Relaxed structures: P6/mmm YCu5(0001) on F-43m BeS(110)

4 cells of YCu5(0001) on 5 of BeS(110), with [11-20] along [001]; the film is strained by −0.6% and −2.6% in the plane and +1.5% along its normal. The learned potential PET-MAD placed the film on the substrate, for up to three pairs of terminations. DFT then relaxed up to 6 Å on each side of the interface, with the rest of the substrate held and the rest of the film rigid, and the same atoms of each slab alone.

The interface (55 Be, 60 Cu, 55 S and 12 Y atoms), relaxed in r2SCAN+rVV10:
182
Lattice="0 4.8647 0 -17.1994 0 0 0 0 43.2" pbc="T T F"
S -15.482 3.59 6.957
S -12.042 3.59 6.957
S -8.602 3.59 6.957
S -5.162 3.59 6.957
S -1.722 3.59 6.957
Be -13.762 4.526 7.448
Be -10.322 4.526 7.448
Be -6.882 4.526 7.448
Be -3.442 4.526 7.448
Be -0.002 4.526 7.448
Be -15.477 2.434 8.707
Be -12.037 2.434 8.707
Be -8.598 2.434 8.707
Be -5.158 2.434 8.707
Be -1.718 2.434 8.707
S -13.758 1.22 8.765
S -10.318 1.22 8.765
S -6.878 1.22 8.765
S -3.438 1.22 8.765
S 0.002 1.22 8.765
S -15.479 3.641 10.463
S -12.039 3.641 10.463
S -8.599 3.641 10.463
S -5.159 3.641 10.463
S -1.72 3.641 10.463
Be -13.759 4.861 10.493
Be -10.319 4.861 10.493
Be -6.879 4.861 10.493
Be -3.439 4.861 10.493
Be 0.001 4.861 10.493
S -13.759 1.216 12.187
S -10.32 1.216 12.187
S -6.88 1.216 12.187
S -3.44 1.216 12.187
S 0 1.216 12.187
Be -15.479 2.432 12.187
Be -12.04 2.432 12.187
Be -8.6 2.432 12.187
Be -5.16 2.432 12.187
Be -1.72 2.432 12.187
Be -13.759 0 13.906
Be -10.32 0 13.906
Be -6.88 0 13.906
Be -3.44 0 13.906
Be 0 0 13.906
S -15.479 3.648 13.906
S -12.04 3.648 13.906
S -8.6 3.648 13.906
S -5.16 3.648 13.906
S -1.72 3.648 13.906
S -13.759 1.216 15.626
S -10.32 1.216 15.626
S -6.88 1.216 15.626
S -3.44 1.216 15.626
S 0 1.216 15.626
Be -15.479 2.432 15.626
Be -12.04 2.432 15.626
Be -8.6 2.432 15.626
Be -5.16 2.432 15.626
Be -1.72 2.432 15.626
Be -13.759 0 17.346
Be -10.32 0 17.346
Be -6.88 0 17.346
Be -3.44 0 17.346
Be 0 0 17.346
S -15.479 3.648 17.346
S -12.04 3.648 17.346
S -8.6 3.648 17.346
S -5.16 3.648 17.346
S -1.72 3.648 17.346
S -13.759 1.216 19.066
S -10.32 1.216 19.066
S -6.88 1.216 19.066
S -3.44 1.216 19.066
S 0 1.216 19.066
Be -15.479 2.432 19.066
Be -12.04 2.432 19.066
Be -8.6 2.432 19.066
Be -5.16 2.432 19.066
Be -1.72 2.432 19.066
Be -6.881 0.03 20.802
Be -3.435 0.03 20.802
S -15.471 3.627 20.765
S -12.045 3.628 20.763
S -8.6 3.661 20.778
S -5.158 3.682 20.803
S -1.714 3.663 20.777
Be -17.192 4.845 20.761
Be -13.759 4.83 20.76
Be -10.322 4.843 20.76
Be -15.449 2.338 22.411
Be -12.061 2.334 22.404
S -13.756 1.117 22.512
S -17.172 1.193 22.465
S -10.34 1.188 22.466
S -6.895 1.304 22.51
S -3.419 1.304 22.509
Be -8.653 2.454 22.492
Be -5.158 2.518 22.549
Be -1.661 2.456 22.493
Be -16.98 0.064 24.187
Be -10.524 0.057 24.191
Be -7.065 0.146 24.207
Be -3.248 0.14 24.198
S -15.468 3.437 24.178
S -12.044 3.44 24.161
S -8.683 3.671 24.203
S -1.627 3.669 24.208
Be -13.75 4.677 24.194
S -5.153 3.813 24.297
Cu -16.681 1.848 26.052
Cu -10.773 1.854 26.062
Cu -7.98 1.948 26.063
Cu -2.257 1.947 26.055
Cu -15.16 4.763 26.102
Cu -12.283 4.761 26.095
Y -13.725 2.285 26.266
Cu -6.555 4.622 26.302
Cu -3.686 4.628 26.31
Y -5.121 2.126 26.506
Y -9.365 4.439 26.742
Y -0.879 4.43 26.744
Cu -15.837 3.298 28.177
Cu -11.606 3.298 28.172
Cu -13.72 4.56 28.174
Cu -15.84 0.89 28.25
Cu -11.604 0.891 28.251
Cu -7.259 0.884 28.326
Cu -2.978 0.885 28.328
Cu -9.426 2.065 28.259
Cu -0.815 2.06 28.258
Cu -7.233 3.272 28.261
Cu -3.009 3.271 28.266
Cu -5.12 4.519 28.335
Cu -16.57 2.114 30.262
Y -13.719 2.082 30.337
Cu -10.867 2.116 30.261
Cu -7.999 2.117 30.293
Cu -2.238 2.114 30.295
Cu -15.153 4.502 30.257
Cu -12.284 4.501 30.257
Cu -6.574 4.48 30.311
Cu -3.665 4.482 30.312
Y -5.119 2.054 30.431
Y -9.432 4.541 30.462
Y -0.805 4.539 30.462
Cu -15.868 0.865 32.338
Cu -11.569 0.865 32.339
Cu -7.268 0.865 32.338
Cu -2.969 0.865 32.339
Cu -9.419 2.082 32.342
Cu -0.819 2.082 32.342
Cu -15.869 3.297 32.339
Cu -11.568 3.297 32.338
Cu -7.269 3.297 32.339
Cu -2.968 3.297 32.338
Cu -13.719 4.515 32.342
Cu -5.119 4.515 32.342
Cu -16.571 2.083 34.345
Cu -10.862 2.084 34.345
Cu -7.971 2.083 34.345
Cu -2.262 2.084 34.345
Cu -15.162 4.516 34.345
Cu -12.271 4.515 34.345
Cu -6.562 4.516 34.345
Cu -3.672 4.515 34.345
Y -13.717 2.083 34.434
Y -5.118 2.083 34.434
Y -9.417 4.515 34.434
Y -0.818 4.515 34.434
Cu -15.871 0.866 36.326
Cu -11.574 0.869 36.327
Cu -7.271 0.866 36.326
Cu -2.975 0.869 36.327
Cu -9.421 2.078 36.31
Cu -0.822 2.078 36.31
Cu -15.874 3.301 36.327
Cu -11.571 3.298 36.326
Cu -7.274 3.301 36.327
Cu -2.971 3.298 36.326
Cu -13.721 4.51 36.31
Cu -5.121 4.51 36.31

The strained slab of P6/mmm YCu5(0001) alone (60 Cu and 12 Y atoms), relaxed in r2SCAN+rVV10:
72
Lattice="0 4.8647 0 -17.1994 0 0 0 0 24" pbc="T T F"
Cu -16.564 2.08 6.985
Cu -10.855 2.08 6.985
Cu -7.964 2.08 6.985
Cu -2.255 2.08 6.986
Cu -15.155 4.512 6.985
Cu -12.264 4.512 6.985
Cu -6.555 4.512 6.986
Cu -3.664 4.512 6.985
Y -13.709 2.079 7.056
Y -5.11 2.08 7.056
Y -9.41 4.512 7.056
Y -0.81 4.512 7.056
Cu -15.86 0.863 9.006
Cu -11.559 0.863 9.005
Cu -7.26 0.863 9.006
Cu -2.959 0.863 9.006
Cu -9.41 2.079 9.001
Cu -0.81 2.079 9.002
Cu -15.86 3.296 9.005
Cu -11.56 3.295 9.005
Cu -7.26 3.296 9.005
Cu -2.961 3.295 9.006
Cu -13.71 4.512 9.001
Cu -5.11 4.512 9.002
Cu -16.57 2.08 11.035
Y -13.71 2.079 10.963
Cu -10.849 2.079 11.035
Cu -7.97 2.08 11.035
Y -5.111 2.08 10.962
Cu -2.25 2.079 11.035
Cu -15.149 4.511 11.035
Cu -12.27 4.512 11.035
Y -9.41 4.512 10.963
Cu -6.55 4.512 11.035
Cu -3.67 4.512 11.036
Y -0.81 4.512 10.962
Cu -15.858 0.862 13.042
Cu -11.559 0.862 13.044
Cu -7.259 0.862 13.042
Cu -2.96 0.862 13.044
Cu -9.41 2.08 13.046
Cu -0.81 2.08 13.046
Cu -15.859 3.295 13.044
Cu -11.559 3.295 13.042
Cu -7.26 3.295 13.044
Cu -2.959 3.295 13.042
Cu -13.709 4.513 13.046
Cu -5.11 4.513 13.046
Cu -16.562 2.081 15.05
Cu -10.852 2.082 15.049
Cu -7.962 2.081 15.05
Cu -2.253 2.082 15.049
Cu -15.152 4.514 15.049
Cu -12.262 4.513 15.05
Cu -6.553 4.514 15.049
Cu -3.662 4.513 15.05
Y -13.708 2.08 15.138
Y -5.108 2.08 15.138
Y -9.408 4.513 15.138
Y -0.808 4.513 15.138
Cu -15.862 0.864 17.031
Cu -11.565 0.866 17.031
Cu -7.262 0.864 17.031
Cu -2.965 0.866 17.031
Cu -9.412 2.075 17.014
Cu -0.812 2.075 17.014
Cu -15.865 3.299 17.031
Cu -11.562 3.296 17.031
Cu -7.265 3.299 17.031
Cu -2.962 3.296 17.031
Cu -13.712 4.508 17.014
Cu -5.112 4.508 17.014

The interface (55 Be, 60 Cu, 55 S and 12 Y atoms), relaxed in r2SCAN+rVV10:
182
Lattice="0 4.8647 0 -17.1994 0 0 0 0 43.2" pbc="T T F"
S -15.482 3.59 6.957
S -12.042 3.59 6.957
S -8.602 3.59 6.957
S -5.162 3.59 6.957
S -1.722 3.59 6.957
Be -13.762 4.526 7.448
Be -10.322 4.526 7.448
Be -6.882 4.526 7.448
Be -3.442 4.526 7.448
Be -0.002 4.526 7.448
Be -15.477 2.434 8.707
Be -12.037 2.434 8.707
Be -8.598 2.434 8.707
Be -5.158 2.434 8.707
Be -1.718 2.434 8.707
S -13.758 1.22 8.764
S -10.318 1.22 8.764
S -6.878 1.22 8.764
S -3.438 1.22 8.764
S 0.002 1.22 8.764
S -15.479 3.641 10.462
S -12.039 3.641 10.462
S -8.599 3.641 10.462
S -5.159 3.641 10.462
S -1.72 3.641 10.462
Be -13.759 4.861 10.493
Be -10.319 4.861 10.493
Be -6.879 4.861 10.493
Be -3.439 4.861 10.493
Be 0.001 4.861 10.493
S -13.759 1.216 12.186
S -10.32 1.216 12.186
S -6.88 1.216 12.186
S -3.44 1.216 12.186
S 0 1.216 12.186
Be -15.479 2.432 12.186
Be -12.04 2.432 12.186
Be -8.6 2.432 12.186
Be -5.16 2.432 12.186
Be -1.72 2.432 12.186
Be -13.759 0 13.906
Be -10.32 0 13.906
Be -6.88 0 13.906
Be -3.44 0 13.906
Be 0 0 13.906
S -15.479 3.648 13.906
S -12.04 3.648 13.906
S -8.6 3.648 13.906
S -5.16 3.648 13.906
S -1.72 3.648 13.906
S -13.759 1.216 15.626
S -10.32 1.216 15.626
S -6.88 1.216 15.626
S -3.44 1.216 15.626
S 0 1.216 15.626
Be -15.479 2.432 15.626
Be -12.04 2.432 15.626
Be -8.6 2.432 15.626
Be -5.16 2.432 15.626
Be -1.72 2.432 15.626
Be -13.759 0 17.346
Be -10.32 0 17.346
Be -6.88 0 17.346
Be -3.44 0 17.346
Be 0 0 17.346
S -15.479 3.648 17.346
S -12.04 3.648 17.346
S -8.6 3.648 17.346
S -5.16 3.648 17.346
S -1.72 3.648 17.346
S -13.759 1.216 19.066
S -10.32 1.216 19.066
S -6.88 1.216 19.066
S -3.44 1.216 19.066
S 0 1.216 19.066
Be -15.479 2.432 19.066
Be -12.04 2.432 19.066
Be -8.6 2.432 19.066
Be -5.16 2.432 19.066
Be -1.72 2.432 19.066
Be -17.196 0.002 20.786
Be -3.442 0.007 20.796
S -15.479 3.644 20.779
S -12.041 3.641 20.773
S -8.6 3.639 20.776
S -5.159 3.653 20.774
S -1.721 3.659 20.77
Be -10.322 4.846 20.768
Be -13.758 4.853 20.774
Be -6.88 4.861 20.785
S -17.196 1.24 22.509
S -13.743 1.196 22.495
S -10.337 1.188 22.488
S -6.881 1.221 22.513
S -3.441 1.232 22.527
Be -15.464 2.397 22.474
Be -12.038 2.398 22.465
Be -8.61 2.372 22.457
Be -5.152 2.424 22.472
Be -1.733 2.426 22.458
S -8.651 3.612 24.135
S -5.133 3.684 24.148
S -1.743 3.691 24.133
Be -10.384 4.773 24.128
Be -6.897 4.789 24.138
Be -0.002 4.822 24.132
S -12.039 3.505 24.228
S -15.438 3.657 24.155
Be -13.673 4.808 24.162
Be -3.438 0.05 24.288
Cu -12.143 1.774 25.958
Cu -1.393 0.416 26.099
Cu -14.37 2.919 26.106
Cu -9.94 2.958 26.078
Cu -5.721 0.472 26.154
Cu -3.54 1.495 26.211
Cu -1.375 2.805 26.161
Cu -5.657 2.862 26.171
Cu -7.86 4.276 26.229
Cu -14.231 0.535 26.31
Cu -10.028 0.566 26.314
Cu -16.417 4.288 26.253
Y -12.136 4.308 28.023
Y -16.456 1.681 28.122
Y -7.819 1.69 28.097
Y -3.537 4.15 28.135
Cu -4.992 1.724 28.19
Cu -2.074 1.711 28.177
Cu -13.537 1.882 28.166
Cu -10.739 1.889 28.166
Cu -14.982 4.099 28.226
Cu -9.287 4.106 28.215
Cu -6.398 4.106 28.191
Cu -0.692 4.097 28.184
Cu -14.273 0.528 30.17
Cu -10.001 0.531 30.164
Cu -5.689 0.502 30.196
Cu -1.39 0.496 30.196
Cu -3.536 1.721 30.186
Cu -12.137 1.757 30.187
Cu -5.687 2.939 30.219
Cu -1.388 2.932 30.216
Cu -14.276 2.954 30.239
Cu -9.998 2.958 30.235
Cu -16.434 4.149 30.216
Cu -7.843 4.152 30.215
Y -16.437 1.73 32.219
Cu -13.579 1.73 32.23
Cu -10.695 1.73 32.231
Y -7.838 1.73 32.219
Cu -4.979 1.73 32.23
Cu -2.095 1.73 32.231
Cu -14.994 4.162 32.231
Y -12.138 4.162 32.219
Cu -9.279 4.162 32.23
Cu -6.395 4.162 32.231
Y -3.538 4.162 32.219
Cu -0.68 4.162 32.23
Cu -14.287 0.514 34.257
Cu -9.986 0.514 34.257
Cu -5.688 0.514 34.257
Cu -1.387 0.514 34.257
Cu -12.138 1.731 34.26
Cu -3.538 1.731 34.26
Cu -14.286 2.946 34.257
Cu -9.987 2.946 34.257
Cu -5.686 2.946 34.257
Cu -1.388 2.946 34.257
Cu -16.438 4.163 34.26
Cu -7.838 4.163 34.26
Y -16.442 1.73 36.131
Y -7.843 1.73 36.131
Y -12.143 4.162 36.131
Y -3.543 4.162 36.131
Cu -13.595 1.731 36.295
Cu -10.686 1.728 36.297
Cu -4.995 1.731 36.295
Cu -2.086 1.728 36.297
Cu -14.986 4.16 36.297
Cu -9.295 4.164 36.295
Cu -6.386 4.16 36.297
Cu -0.695 4.164 36.295

The strained slab of P6/mmm YCu5(0001) alone (60 Cu and 12 Y atoms), relaxed in r2SCAN+rVV10:
72
Lattice="0 4.8647 0 -17.1994 0 0 0 0 24" pbc="T T F"
Cu -14.292 0.491 6.971
Cu -9.989 0.488 6.971
Cu -5.694 0.493 6.972
Cu -1.385 0.495 6.971
Cu -12.139 1.7 6.989
Cu -3.54 1.708 6.986
Cu -14.287 2.922 6.97
Cu -9.992 2.921 6.971
Cu -5.688 2.925 6.969
Cu -1.396 2.928 6.97
Cu -16.439 4.132 6.988
Cu -7.84 4.132 6.987
Y -16.438 1.703 8.849
Y -7.839 1.704 8.848
Y -12.139 4.135 8.846
Y -3.539 4.141 8.851
Cu -13.586 1.706 8.954
Cu -10.691 1.703 8.954
Cu -4.984 1.711 8.953
Cu -2.093 1.71 8.953
Cu -14.991 4.137 8.953
Cu -9.285 4.139 8.953
Cu -6.393 4.137 8.953
Cu -0.685 4.139 8.953
Cu -14.29 0.49 10.956
Cu -9.987 0.489 10.957
Cu -5.689 0.491 10.955
Cu -1.388 0.49 10.956
Cu -12.137 1.704 10.954
Cu -3.538 1.707 10.954
Cu -14.287 2.922 10.957
Cu -9.989 2.922 10.956
Cu -5.687 2.923 10.958
Cu -1.389 2.923 10.957
Cu -16.438 4.139 10.954
Cu -7.837 4.14 10.954
Y -16.437 1.706 12.953
Cu -13.579 1.706 12.963
Cu -10.694 1.706 12.965
Y -7.838 1.706 12.953
Cu -4.979 1.706 12.963
Cu -2.095 1.706 12.965
Cu -14.994 4.138 12.965
Y -12.137 4.138 12.953
Cu -9.279 4.139 12.963
Cu -6.395 4.138 12.965
Y -3.538 4.138 12.953
Cu -0.679 4.139 12.963
Cu -14.287 0.49 14.991
Cu -9.986 0.49 14.991
Cu -5.688 0.49 14.991
Cu -1.387 0.49 14.991
Cu -12.138 1.707 14.994
Cu -3.538 1.707 14.994
Cu -14.286 2.922 14.991
Cu -9.987 2.922 14.991
Cu -5.686 2.922 14.991
Cu -1.388 2.922 14.991
Cu -16.438 4.139 14.994
Cu -7.838 4.139 14.994
Y -16.442 1.706 16.865
Y -7.843 1.706 16.865
Y -12.142 4.138 16.865
Y -3.543 4.138 16.865
Cu -13.595 1.708 17.029
Cu -10.686 1.704 17.031
Cu -4.995 1.708 17.029
Cu -2.086 1.704 17.031
Cu -14.985 4.137 17.031
Cu -9.295 4.14 17.029
Cu -6.386 4.137 17.031
Cu -0.695 4.14 17.029
